Relaxed structures from a DFT study of In on P's site at the P core of the perfect 60° dislocation in InP (F-43m)

They can include metastable forms and reference structures, such as a clean host or a free molecule. Learned potentials proposed many of the starting structures, and made any amorphous part.

The defect in the dipole's cell (In289P287), relaxed in r2SCAN:
576
Lattice="19.6787 -20.5315 -0.9592 23.5939 20.5315 0.4259 0 0 16.707" pbc="T T T"
P 25.756 -0.471 -0.324
P 23.926 -3.843 -0.037
In 19.033 -2.974 -0.028
In 26.338 -2.988 -0.037
P 21.707 -7.254 0.139
In 24.111 -6.403 0.107
P 16.685 -3.868 0.086
P 31.573 -3.561 0.102
P 21.527 -17.535 0.2
In 23.987 -16.666 0.197
P 24.143 -14.093 0.22
In 26.58 -13.236 0.229
P 26.64 -10.651 0.199
In 21.777 -9.816 0.204
In 29.075 -9.788 0.227
P 29.088 -7.176 0.15
In 16.889 -6.413 0.224
In 31.516 -6.215 0.201
P 11.305 -0.759 0.209
In 16.818 -16.686 0.258
P 16.956 -14.132 0.327
In 19.35 -13.243 0.255
P 19.378 -10.685 0.261
In 14.616 -9.849 0.395
P 14.535 -7.317 0.42
In 12.007 -3.245 0.401
In 34.203 -2.889 0.409
P 12.242 -10.726 0.523
In 9.828 -6.779 0.559
P 42.146 -0.47 0.575
In 37.478 0.432 0.607
P 7.391 -7.39 0.73
P 9.776 -4.321 0.669
P 35.003 -0.414 0.688
P 38.011 2.951 0.759
In 5.315 -2.973 0.905
In 33.454 4.056 0.932
In 35.863 7.291 0.879
P 33.444 6.56 0.99
P 5.817 -0.447 1.074
In 1.329 0.464 1.102
P 9.176 2.956 1.146
P 31.096 3.172 1.062
In 31.001 10.635 1.085
In 28.654 7.326 1.164
P 28.602 9.845 1.191
In 8.207 0.48 1.262
In 11.757 3.645 1.318
P 11.769 6.283 1.278
P 26.303 6.409 1.3
In 14.188 7.226 1.339
P 14.207 9.84 1.267
P 21.481 9.809 1.34
In 16.645 10.679 1.33
In 23.879 10.686 1.299
P 23.938 13.24 1.333
P 16.724 13.262 1.329
In 26.331 14.137 1.28
In 26.442 3.868 1.358
P 19.114 6.391 1.391
In 21.518 7.249 1.372
In 19.171 14.094 1.363
P 19.399 16.655 1.428
P 26.504 16.685 1.369
In 21.859 17.545 1.428
P 16.857 2.96 1.47
P 24.101 2.954 1.476
In 19.265 3.826 1.488
P 14.871 -0.522 1.639
P 29.318 -0.417 1.729
In 17.245 0.408 1.692
In 24.52 0.424 1.729
P 22.156 -0.463 1.75
In 22.654 -2.989 2.027
In 31.424 0.855 2.034
P 20.271 -3.848 2.072
P 27.674 -3.797 2.087
In 30.117 -2.891 2.13
P 25.369 -7.234 2.207
In 20.48 -6.401 2.221
In 27.792 -6.373 2.223
In 15.454 -3.007 2.154
P 17.946 -17.573 2.338
In 20.367 -16.663 2.295
P 20.529 -14.102 2.338
In 22.946 -13.232 2.308
P 22.991 -10.664 2.294
P 30.277 -10.696 2.33
In 25.41 -9.808 2.282
P 18.101 -7.274 2.305
P 32.729 -7.147 2.313
In 15.81 -13.241 2.425
In 18.187 -9.823 2.352
P 15.808 -10.703 2.465
In 13.328 -6.469 2.517
In 35.204 -6.381 2.455
P 13.162 -3.938 2.544
P 35.392 -3.805 2.504
In 11.049 -9.923 2.634
In 37.912 -2.992 2.562
In 10.212 -0.829 2.615
P 10.993 -7.418 2.698
In 8.797 -3.202 2.724
P 38.572 -0.488 2.689
In 41.027 0.429 2.669
In 6.286 -6.471 2.835
In 34.055 0.678 2.82
P 6.403 -3.949 2.932
In 36.958 3.913 2.86
P 34.563 3.158 2.999
P 37.018 6.438 2.952
In 32.261 7.363 3.096
P 2.446 -0.432 3.194
P 5.503 2.988 3.24
In 29.917 4.04 3.162
P 29.869 6.546 3.241
P 32.217 9.872 3.164
In 4.927 0.447 3.267
In 8.009 3.838 3.251
P 8.104 6.42 3.286
In 10.566 7.221 3.348
In 27.442 10.71 3.294
In 13.006 10.763 3.34
P 27.477 13.243 3.347
P 13.159 2.897 3.432
P 15.463 6.401 3.442
In 25.112 7.275 3.393
P 17.866 9.825 3.424
P 25.063 9.822 3.381
In 20.287 10.673 3.43
P 20.364 13.236 3.448
In 22.781 14.113 3.433
P 27.645 3.008 3.453
In 15.578 3.82 3.526
P 22.733 6.394 3.464
In 17.887 7.252 3.471
P 23.007 16.668 3.509
In 25.429 17.586 3.485
P 20.516 2.97 3.597
In 22.895 3.841 3.554
In 13.698 0.36 3.717
P 18.544 -0.449 3.814
In 20.918 0.428 3.805
In 28.072 0.499 3.778
P 25.754 -0.469 3.853
P 23.926 -3.841 4.139
In 19.038 -2.971 4.139
In 26.338 -2.986 4.14
P 16.695 -3.88 4.242
P 21.707 -7.253 4.314
P 29.087 -7.175 4.329
In 24.111 -6.402 4.284
P 31.573 -3.559 4.279
P 21.532 -17.535 4.376
In 16.817 -16.684 4.434
In 23.994 -16.657 4.364
P 24.144 -14.087 4.397
In 19.349 -13.24 4.431
In 26.584 -13.24 4.413
P 19.378 -10.683 4.436
P 26.641 -10.653 4.379
In 21.777 -9.815 4.38
In 29.075 -9.786 4.408
In 16.896 -6.421 4.393
In 31.515 -6.214 4.379
P 16.956 -14.13 4.503
In 14.621 -9.855 4.562
P 14.542 -7.325 4.574
In 34.204 -2.889 4.585
P 12.246 -10.726 4.702
In 12.039 -3.11 4.715
P 11.599 -0.604 4.691
In 9.81 -6.582 4.802
P 42.146 -0.466 4.754
In 37.481 0.434 4.784
P 7.406 -7.335 4.922
P 9.742 -4.09 4.91
P 35.009 -0.417 4.866
P 38.011 2.953 4.936
In 5.417 -2.929 5.032
In 33.452 4.058 5.109
In 35.861 7.292 5.055
P 6.303 -0.494 5.197
In 9.056 0.467 5.185
P 31.093 3.176 5.238
P 33.443 6.563 5.169
In 1.328 0.461 5.282
P 9.307 3.022 5.349
In 28.663 7.348 5.344
In 31.019 10.682 5.267
P 14.218 9.86 5.445
P 28.621 9.871 5.372
In 26.357 14.149 5.448
In 11.854 3.712 5.492
In 26.448 3.879 5.536
P 11.799 6.331 5.453
P 26.313 6.422 5.478
In 14.213 7.254 5.516
P 21.49 9.82 5.517
In 16.655 10.691 5.508
In 23.889 10.696 5.476
P 16.73 13.271 5.506
P 23.959 13.251 5.508
In 19.178 14.099 5.54
P 26.588 16.695 5.532
P 16.874 2.974 5.649
P 19.123 6.406 5.57
In 21.527 7.26 5.551
P 19.405 16.66 5.606
In 21.865 17.547 5.606
P 24.107 2.962 5.655
In 19.277 3.844 5.667
P 15.036 -0.527 5.82
P 22.16 -0.455 5.933
P 29.314 -0.417 5.906
In 17.354 0.437 5.903
In 24.525 0.431 5.909
P 20.274 -3.845 6.244
In 22.656 -2.982 6.202
In 31.423 0.853 6.195
P 27.673 -3.796 6.264
In 15.515 -3.017 6.332
In 30.116 -2.89 6.307
P 25.368 -7.234 6.384
In 20.481 -6.397 6.396
In 27.791 -6.373 6.401
P 17.947 -17.572 6.512
In 20.367 -16.658 6.464
P 20.528 -14.099 6.513
In 22.945 -13.231 6.485
P 22.991 -10.663 6.47
P 30.277 -10.701 6.511
In 18.188 -9.821 6.529
In 25.41 -9.808 6.459
P 18.103 -7.273 6.481
P 32.728 -7.148 6.491
In 15.809 -13.239 6.6
P 15.808 -10.701 6.639
In 35.203 -6.382 6.633
In 13.368 -6.519 6.694
P 13.248 -4.004 6.731
P 35.391 -3.805 6.681
In 37.911 -2.993 6.737
In 11.047 -9.91 6.799
In 41.024 0.43 6.845
P 11.007 -7.402 6.862
P 38.571 -0.488 6.866
In 6.282 -6.437 7.027
In 34.05 0.678 6.991
In 36.956 3.914 7.036
P 6.363 -3.904 7.144
In 8.758 -3.149 7.053
P 37.018 6.439 7.127
P 34.562 3.158 7.175
P 2.551 -0.438 7.313
In 5.085 0.41 7.272
In 29.919 4.042 7.341
In 32.262 7.37 7.272
P 32.218 9.88 7.341
P 5.521 2.973 7.39
In 8.015 3.804 7.443
P 29.871 6.55 7.419
P 9.527 -0.703 7.465
P 8.114 6.395 7.46
In 10.571 7.214 7.531
In 27.448 10.725 7.472
In 13.005 10.761 7.52
P 27.48 13.261 7.532
P 13.15 2.861 7.602
P 27.646 3.012 7.631
P 15.459 6.384 7.619
P 22.739 6.401 7.642
In 17.88 7.246 7.65
In 25.118 7.283 7.571
P 17.866 9.821 7.601
P 25.07 9.831 7.559
In 20.288 10.673 7.607
P 20.371 13.238 7.623
In 22.791 14.117 7.604
In 25.471 17.59 7.626
In 13.559 0.275 7.712
In 15.567 3.795 7.706
In 22.899 3.849 7.732
P 23.037 16.672 7.673
P 20.521 2.975 7.776
P 25.755 -0.464 8.035
P 18.581 -0.449 8.027
In 20.944 0.437 8.004
In 28.075 0.503 7.958
P 23.926 -3.836 8.316
In 19.061 -2.974 8.325
In 26.339 -2.982 8.317
P 16.721 -3.881 8.437
P 21.537 -17.539 8.538
In 23.999 -16.677 8.519
P 21.706 -7.249 8.49
P 29.085 -7.179 8.506
In 24.11 -6.397 8.458
P 31.57 -3.562 8.456
In 16.817 -16.683 8.606
P 24.146 -14.102 8.564
In 26.586 -13.252 8.581
In 19.348 -13.238 8.606
P 19.379 -10.681 8.612
P 26.64 -10.663 8.553
In 21.776 -9.811 8.555
In 29.073 -9.791 8.586
In 16.908 -6.422 8.577
In 31.513 -6.217 8.556
P 11.404 -0.662 8.623
P 16.956 -14.13 8.676
In 14.629 -9.867 8.746
P 14.56 -7.34 8.768
In 12.059 -3.111 8.809
In 34.199 -2.891 8.761
P 12.245 -10.719 8.868
P 42.181 -0.469 8.906
In 9.82 -6.613 8.968
P 34.996 -0.416 9.04
In 37.47 0.431 8.956
P 7.407 -7.334 9.098
P 9.783 -4.122 9.114
P 38.013 2.947 9.106
In 35.861 7.297 9.228
In 5.358 -2.939 9.258
In 33.454 4.059 9.285
P 33.445 6.564 9.343
In 1.382 0.452 9.398
P 31.097 3.174 9.416
In 31.017 10.683 9.444
P 6.066 -0.454 9.462
In 8.588 0.404 9.539
P 9.226 2.915 9.549
In 28.663 7.35 9.521
P 28.62 9.872 9.549
P 11.776 6.27 9.628
P 14.208 9.837 9.621
In 26.345 14.15 9.633
In 11.801 3.625 9.662
In 26.447 3.88 9.714
P 19.116 6.395 9.747
P 26.313 6.423 9.656
In 14.191 7.222 9.688
In 21.52 7.254 9.728
P 21.487 9.815 9.695
In 16.646 10.679 9.683
In 23.885 10.693 9.654
P 23.95 13.248 9.688
P 16.727 13.262 9.681
In 19.176 14.096 9.713
P 26.543 16.699 9.725
P 16.858 2.962 9.829
P 24.106 2.962 9.833
In 19.264 3.83 9.844
P 19.412 16.657 9.775
In 21.876 17.547 9.764
P 14.916 -0.543 9.922
In 17.26 0.413 10.047
P 22.166 -0.456 10.128
P 29.318 -0.415 10.084
In 24.528 0.433 10.095
P 20.283 -3.846 10.434
P 27.674 -3.795 10.441
In 22.664 -2.984 10.386
In 31.424 0.857 10.394
In 15.494 -3.004 10.498
In 30.116 -2.889 10.485
In 20.368 -16.663 10.63
In 22.942 -13.233 10.649
P 22.989 -10.664 10.642
In 25.405 -9.803 10.627
P 25.366 -7.23 10.557
In 20.488 -6.399 10.578
In 27.79 -6.372 10.576
P 17.947 -17.574 10.683
P 20.526 -14.102 10.686
P 30.275 -10.717 10.685
In 18.193 -9.823 10.709
P 18.111 -7.275 10.665
P 32.727 -7.156 10.666
In 15.816 -13.25 10.779
P 15.818 -10.714 10.818
In 35.201 -6.387 10.807
In 13.358 -6.498 10.859
P 13.218 -3.978 10.876
P 35.392 -3.809 10.853
In 37.913 -2.995 10.905
In 11.049 -9.916 10.971
P 11.007 -7.408 11.037
P 38.576 -0.49 11.029
In 41.031 0.428 10.991
In 6.282 -6.446 11.206
In 8.768 -3.177 11.241
In 34.056 0.677 11.175
In 36.962 3.905 11.208
P 6.366 -3.911 11.332
P 34.566 3.156 11.349
P 37.025 6.428 11.292
In 32.263 7.367 11.447
P 2.449 -0.432 11.516
In 4.918 0.461 11.532
In 29.919 4.044 11.514
P 32.219 9.878 11.515
P 5.483 2.993 11.584
In 7.99 3.801 11.629
P 8.103 6.389 11.638
P 29.871 6.55 11.595
P 9.51 -0.736 11.666
In 10.565 7.193 11.703
In 25.112 7.279 11.748
P 25.066 9.828 11.736
In 27.445 10.722 11.65
In 13.001 10.75 11.695
P 27.478 13.258 11.71
P 13.131 2.844 11.783
P 27.647 3.01 11.807
P 15.447 6.375 11.795
P 22.732 6.394 11.819
In 17.871 7.236 11.825
P 17.858 9.812 11.777
In 20.279 10.666 11.783
P 20.359 13.231 11.8
In 22.776 14.111 11.783
In 25.423 17.586 11.82
In 13.549 0.263 11.893
In 15.545 3.788 11.881
In 22.89 3.84 11.909
P 23.002 16.667 11.854
P 20.509 2.969 11.953
In 28.075 0.501 12.135
P 18.517 -0.452 12.185
P 25.758 -0.468 12.215
In 20.896 0.427 12.173
P 23.928 -3.841 12.499
In 19.043 -2.971 12.498
In 26.34 -2.986 12.497
In 24.111 -6.402 12.639
P 16.701 -3.873 12.606
P 31.575 -3.561 12.631
P 21.517 -17.534 12.718
In 23.972 -16.646 12.708
P 24.136 -14.079 12.741
In 26.574 -13.225 12.745
P 26.636 -10.643 12.721
In 21.778 -9.818 12.734
P 21.708 -7.256 12.673
P 29.088 -7.178 12.68
In 31.516 -6.217 12.73
In 16.822 -16.689 12.786
In 19.351 -13.245 12.785
P 19.379 -10.686 12.795
In 29.075 -9.791 12.757
In 16.904 -6.416 12.75
P 11.395 -0.653 12.82
P 16.958 -14.134 12.86
In 14.631 -9.87 12.915
P 14.559 -7.342 12.924
In 34.208 -2.891 12.936
P 12.259 -10.751 13.022
In 12.047 -3.108 12.974
In 9.818 -6.63 13.146
P 42.118 -0.47 13.087
In 37.493 0.43 13.131
P 35.019 -0.42 13.216
P 7.404 -7.346 13.274
P 9.785 -4.14 13.3
P 38.014 2.951 13.287
In 5.333 -2.938 13.434
In 35.868 7.27 13.394
In 33.453 4.052 13.459
P 33.446 6.556 13.516
P 6.013 -0.451 13.638
In 1.286 0.469 13.587
P 31.095 3.169 13.587
In 31.016 10.671 13.621
In 8.553 0.369 13.729
P 9.2 2.891 13.725
In 28.66 7.343 13.697
P 28.617 9.866 13.725
In 11.77 3.605 13.835
P 11.768 6.255 13.808
P 26.309 6.418 13.831
P 14.203 9.828 13.798
In 23.878 10.688 13.83
In 26.337 14.143 13.81
In 26.445 3.874 13.889
P 19.108 6.387 13.923
In 14.181 7.212 13.866
In 21.513 7.247 13.903
P 21.48 9.808 13.87
In 16.64 10.672 13.86
P 23.942 13.243 13.864
P 16.72 13.256 13.858
In 19.166 14.09 13.891
P 26.525 16.692 13.899
In 21.848 17.542 13.948
P 16.84 2.955 14.004
P 24.103 2.957 14.008
In 19.251 3.821 14.021
P 19.391 16.652 13.954
P 14.852 -0.539 14.152
In 17.219 0.403 14.229
P 22.149 -0.461 14.29
P 29.319 -0.42 14.259
In 24.515 0.426 14.265
In 31.431 0.846 14.544
P 20.267 -3.846 14.608
P 27.676 -3.798 14.618
In 22.651 -2.987 14.561
P 25.369 -7.234 14.737
In 15.493 -3 14.68
In 30.119 -2.893 14.659
In 20.367 -16.665 14.821
In 22.945 -13.233 14.84
P 22.991 -10.666 14.824
In 25.408 -9.807 14.81
P 18.099 -7.27 14.843
P 32.727 -7.153 14.843
In 20.479 -6.399 14.754
In 27.792 -6.374 14.752
P 17.947 -17.576 14.868
P 20.529 -14.105 14.868
P 30.275 -10.709 14.859
In 18.186 -9.821 14.886
In 15.81 -13.241 14.958
P 15.806 -10.701 15.003
In 13.365 -6.528 15.024
In 35.2 -6.386 14.985
P 13.228 -4.007 15.018
P 35.389 -3.808 15.034
In 11.061 -9.984 15.126
In 37.909 -2.994 15.091
P 11.037 -7.488 15.167
P 38.572 -0.49 15.22
In 41.026 0.427 15.198
In 34.06 0.676 15.341
In 6.273 -6.463 15.381
In 8.734 -3.207 15.416
In 36.96 3.912 15.389
P 6.334 -3.93 15.499
P 34.565 3.157 15.527
P 37.018 6.438 15.48
In 32.258 7.349 15.621
P 2.38 -0.429 15.678
In 4.82 0.489 15.664
In 29.917 4.029 15.69
P 32.218 9.857 15.687
P 5.471 3.004 15.754
In 7.974 3.854 15.777
P 8.091 6.432 15.797
P 29.866 6.536 15.769
In 27.438 10.713 15.825
P 9.321 -0.734 15.925
In 10.561 7.203 15.874
In 25.109 7.274 15.922
P 25.06 9.821 15.91
In 13.002 10.755 15.87
P 27.467 13.249 15.885
P 13.109 2.856 15.976
P 27.643 3.004 15.982
P 15.442 6.371 15.974
P 22.73 6.39 15.993
In 17.868 7.232 16.002
P 17.855 9.808 15.954
In 20.277 10.662 15.96
P 20.354 13.227 15.977
In 22.771 14.107 15.96
P 22.989 16.663 16.031
In 25.407 17.582 15.995
P 20.509 2.965 16.125
In 15.543 3.785 16.064
In 22.89 3.837 16.083
In 13.543 0.307 16.174
P 18.518 -0.455 16.35
In 20.897 0.424 16.342
In 28.075 0.496 16.308
